Relaxed structures: Pm-3n Nb3Ge(110) on Fm-3m Ag(110)

1 cell of Nb3Ge(110) on 3 of Ag(110), with [001] along [1-1-2]; the film is strained by −2.6% and −2.6% in the plane and +2.3% along its normal. The learned potential PET-MAD placed the film on the substrate, for up to three pairs of terminations. DFT then relaxed up to 6 Å on each side of the interface, with the rest of the substrate held and the rest of the film rigid, and the same atoms of each slab alone.

The interface (24 Ag, 8 Ge and 24 Nb atoms), relaxed in r2SCAN+rVV10:
56
Lattice="2.8869 4.0827 0 -5.7737 4.0827 0 0 0 38.4" pbc="T T F"
Ag -1.443 2.042 6.656
Ag 1.444 2.042 6.656
Ag -1.443 6.125 6.656
Ag -5.771 4.084 7.979
Ag -2.884 4.084 7.979
Ag 0.003 4.084 7.979
Ag -1.439 2.042 9.479
Ag -4.326 6.125 9.479
Ag -1.439 6.125 9.479
Ag 0.001 0.001 10.902
Ag -2.886 4.083 10.902
Ag 0.001 4.083 10.902
Ag -1.466 2.043 12.334
Ag -1.461 6.104 12.338
Ag 1.425 2.025 12.361
Ag -2.951 4.058 13.817
Ag -0.02 4.055 13.795
Ag 2.839 4.054 13.762
Ag -1.507 2.072 15.208
Ag -1.498 6.031 15.22
Ag 1.363 1.97 15.294
Ag 2.805 3.983 16.55
Ag 0.053 4.094 16.686
Ag -3.061 4.032 16.776
Nb -1.309 2.136 18.132
Nb -1.513 5.907 18.166
Nb 1.568 2.423 18.916
Nb -5.454 4.253 19.279
Nb -2.673 3.707 19.806
Nb 0.078 4.758 19.858
Ge -0.585 2.189 20.907
Ge -1.993 6.256 20.942
Nb 1.589 3.724 21.795
Nb -4.153 4.738 21.814
Nb -2.703 2.192 22.713
Nb -1.263 4.252 22.711
Nb 0.173 1.7 23.625
Nb -2.698 6.795 23.62
Ge -3.428 4.247 24.566
Ge 0.903 4.247 24.567
Nb -1.256 2.712 25.51
Nb -1.27 5.786 25.51
Nb -5.59 4.25 26.423
Nb -4.151 6.293 26.423
Nb -2.719 3.747 27.347
Nb 0.19 4.753 27.345
Ge -0.558 2.218 28.255
Ge -1.973 6.281 28.256
Nb 1.694 3.69 29.207
Nb -4.224 4.809 29.209
Nb -2.704 2.211 30.109
Nb -1.266 4.255 30.105
Nb 0.084 1.768 31.133
Nb -2.611 6.742 31.132
Ge -3.459 4.279 31.75
Ge 0.931 4.23 31.751

The strained slab of Pm-3n Nb3Ge(110) alone (8 Ge and 24 Nb atoms), relaxed in r2SCAN+rVV10:
32
Lattice="2.8869 4.0827 0 -5.7737 4.0827 0 0 0 26.88" pbc="T T F"
Nb -1.173 2.48 6.678
Nb -1.53 5.795 6.678
Nb -5.691 4.132 7.606
Nb -4.24 6.168 7.602
Nb -2.786 3.611 8.246
Nb 0.074 4.65 8.246
Ge -0.647 2.101 9.372
Ge -2.063 6.163 9.371
Nb 1.53 3.623 10.291
Nb -4.241 4.641 10.291
Nb -2.8 2.09 11.159
Nb -1.355 4.131 11.16
Nb 0.08 1.583 12.087
Nb -2.792 6.677 12.083
Ge -3.522 4.13 13.029
Ge 0.809 4.129 13.03
Nb -1.35 2.595 13.973
Nb -1.363 5.668 13.973
Nb -5.683 4.133 14.885
Nb -4.245 6.176 14.886
Nb -2.812 3.629 15.81
Nb 0.096 4.635 15.808
Ge -0.652 2.101 16.718
Ge -2.066 6.163 16.718
Nb 1.6 3.573 17.67
Nb -4.318 4.692 17.671
Nb -2.798 2.094 18.572
Nb -1.36 4.137 18.567
Nb -0.01 1.65 19.596
Nb -2.704 6.624 19.595
Ge 0.837 4.112 20.214
Ge -3.553 4.162 20.213

The interface (24 Ag, 8 Ge and 24 Nb atoms), relaxed in r2SCAN+rVV10:
56
Lattice="2.8869 4.0827 0 -5.7737 4.0827 0 0 0 40.32" pbc="T T F"
Ag -1.443 2.042 7.32
Ag 1.444 2.042 7.32
Ag -1.443 6.125 7.32
Ag -5.771 4.084 8.643
Ag -2.884 4.084 8.643
Ag 0.003 4.084 8.643
Ag -1.439 2.042 10.143
Ag -4.326 6.125 10.143
Ag -1.439 6.125 10.143
Ag 0.001 0.001 11.566
Ag -2.886 4.083 11.566
Ag 0.001 4.083 11.566
Ag 1.418 2.046 13.022
Ag -1.44 2.072 13.014
Ag -1.416 6.093 13.031
Ag -2.899 8.12 14.318
Ag -2.908 4.124 14.466
Ag 0.041 4.125 14.601
Ag -1.518 2.207 15.838
Ag -4.448 5.904 15.991
Ag -1.555 6.173 16.003
Ag 2.315 4.093 16.934
Ag -2.703 3.918 17.488
Ag -0.137 4.867 18.126
Ge -4.672 4.796 18.751
Nb -0.938 2.355 19.3
Nb 2.103 3.028 19.414
Nb -2.413 4.735 20.36
Nb -0.933 6.761 20.362
Nb 0.498 4.206 21.1
Nb 0.39 1.186 21.248
Ge -1.697 2.706 22.185
Ge -3.141 6.777 22.173
Nb -3.831 4.22 23.092
Nb -0.946 5.239 23.088
Nb 0.461 2.705 23.982
Nb 1.902 4.733 23.988
Nb -2.431 3.209 24.91
Nb -2.446 6.28 24.915
Ge -4.603 4.744 25.857
Ge -0.274 4.745 25.856
Nb -1.002 2.2 26.8
Nb 1.898 3.209 26.8
Nb -2.438 4.748 27.697
Nb -0.997 6.787 27.697
Nb 0.445 4.233 28.628
Nb 0.473 1.156 28.652
Ge -1.722 2.706 29.514
Ge -3.174 6.795 29.501
Nb -1.057 5.298 30.465
Nb -3.839 4.207 30.613
Nb 0.437 2.728 31.362
Nb 1.862 4.756 31.351
Nb -2.274 3.101 32.333
Nb -2.5 6.328 32.255
Ge -0.339 4.796 33.027

The strained slab of Pm-3n Nb3Ge(110) alone (8 Ge and 24 Nb atoms), relaxed in r2SCAN+rVV10:
32
Lattice="2.8869 4.0827 0 -5.7737 4.0827 0 0 0 28" pbc="T T F"
Ge -4.556 4.742 6.771
Nb -3.601 7.128 7.511
Nb -0.961 2.199 7.601
Nb -2.391 4.733 8.512
Nb -0.938 6.782 8.507
Nb 0.527 4.208 9.204
Nb 0.465 1.189 9.358
Ge -1.665 2.696 10.324
Ge -3.112 6.781 10.308
Nb -3.827 4.223 11.266
Nb -0.92 5.232 11.252
Nb 0.502 2.698 12.126
Nb 1.943 4.734 12.126
Nb -2.382 3.203 13.054
Nb -2.397 6.274 13.058
Ge -4.554 4.738 14.001
Ge -0.225 4.738 14
Nb -0.953 2.194 14.944
Nb 1.947 3.203 14.944
Nb -2.389 4.741 15.841
Nb -0.948 6.781 15.841
Nb 0.522 1.149 16.796
Nb 0.494 4.227 16.772
Ge -3.125 6.788 17.645
Ge -1.673 2.699 17.658
Nb -1.008 5.292 18.609
Nb -3.79 4.201 18.757
Nb 0.486 2.721 19.506
Nb 1.911 4.75 19.495
Nb -2.451 6.321 20.399
Nb -2.225 3.095 20.476
Ge -0.29 4.79 21.171

The interface (24 Ag, 8 Ge and 24 Nb atoms), relaxed in r2SCAN+rVV10:
56
Lattice="2.8869 4.0827 0 -5.7737 4.0827 0 0 0 38.4" pbc="T T F"
Ag -1.443 2.042 6.656
Ag 1.444 2.042 6.656
Ag -1.443 6.125 6.656
Ag -5.771 4.084 7.979
Ag -2.884 4.084 7.979
Ag 0.003 4.084 7.979
Ag -1.439 2.042 9.48
Ag -4.326 6.125 9.48
Ag -1.439 6.125 9.48
Ag 0.001 0.001 10.903
Ag -2.886 4.083 10.903
Ag 0.001 4.083 10.903
Ag -1.444 2.024 12.331
Ag 1.436 2.058 12.331
Ag -1.448 6.123 12.359
Ag -2.897 4.081 13.724
Ag 0.002 0.008 13.829
Ag -0.02 4.071 13.829
Ag -1.511 2.035 15.18
Ag -4.294 6.129 15.183
Ag -1.459 6.115 15.285
Ag -2.911 4.077 16.507
Ag -0.102 0.272 16.752
Ag 0.058 3.796 16.764
Ge -2.271 2.073 18.151
Ge -3.567 6.08 18.15
Nb -4.417 3.604 18.993
Nb -1.42 4.549 18.993
Nb -0.033 2.035 19.788
Nb 1.411 4.076 19.776
Nb -2.955 2.576 20.771
Nb -2.884 5.577 20.771
Ge -5.109 4.09 21.715
Ge -0.731 4.062 21.716
Nb -1.477 1.521 22.637
Nb 1.412 2.547 22.636
Nb -2.917 4.076 23.54
Nb -1.479 6.119 23.54
Nb -0.026 0.496 24.45
Nb -0.041 3.567 24.455
Ge -2.198 2.031 25.397
Ge -3.643 6.114 25.396
Nb -4.371 3.57 26.34
Nb -1.471 4.579 26.341
Nb -0.034 2.034 27.241
Nb 1.408 4.075 27.24
Nb -2.902 2.526 28.183
Nb -2.945 5.618 28.186
Ge -5.088 4.074 29.02
Ge -0.761 4.073 29.018
Nb -1.439 1.494 30.127
Nb 1.369 2.572 30.122
Nb -2.922 4.071 30.844
Nb -1.488 6.12 30.836
Nb 0.081 0.43 31.761
Nb -0.148 3.644 31.756

The strained slab of Pm-3n Nb3Ge(110) alone (8 Ge and 24 Nb atoms), relaxed in r2SCAN+rVV10:
32
Lattice="2.8869 4.0827 0 -5.7737 4.0827 0 0 0 26.88" pbc="T T F"
Ge -2.301 2.1 6.687
Ge -3.549 6.045 6.688
Nb -4.458 3.625 7.297
Nb -1.392 4.52 7.296
Nb -0.04 2.031 8.252
Nb 1.405 4.072 8.252
Nb -3.004 2.595 9.232
Nb -2.847 5.547 9.233
Ge -5.104 4.081 10.17
Ge -0.747 4.062 10.171
Nb -1.474 1.513 11.065
Nb 1.395 2.547 11.063
Nb -2.924 4.071 11.995
Nb -1.485 6.113 11.995
Nb -0.033 0.491 12.905
Nb -0.048 3.562 12.909
Ge -2.205 2.026 13.852
Ge -3.649 6.109 13.851
Nb -4.378 3.565 14.795
Nb -1.478 4.574 14.795
Nb -0.041 2.029 15.695
Nb 1.401 4.069 15.694
Nb -2.909 2.521 16.637
Nb -2.952 5.613 16.64
Ge -5.094 4.069 17.474
Ge -0.768 4.067 17.473
Nb -1.446 1.489 18.581
Nb 1.363 2.566 18.576
Nb -2.929 4.066 19.298
Nb -1.494 6.115 19.29
Nb 0.074 0.425 20.215
Nb -0.155 3.639 20.211
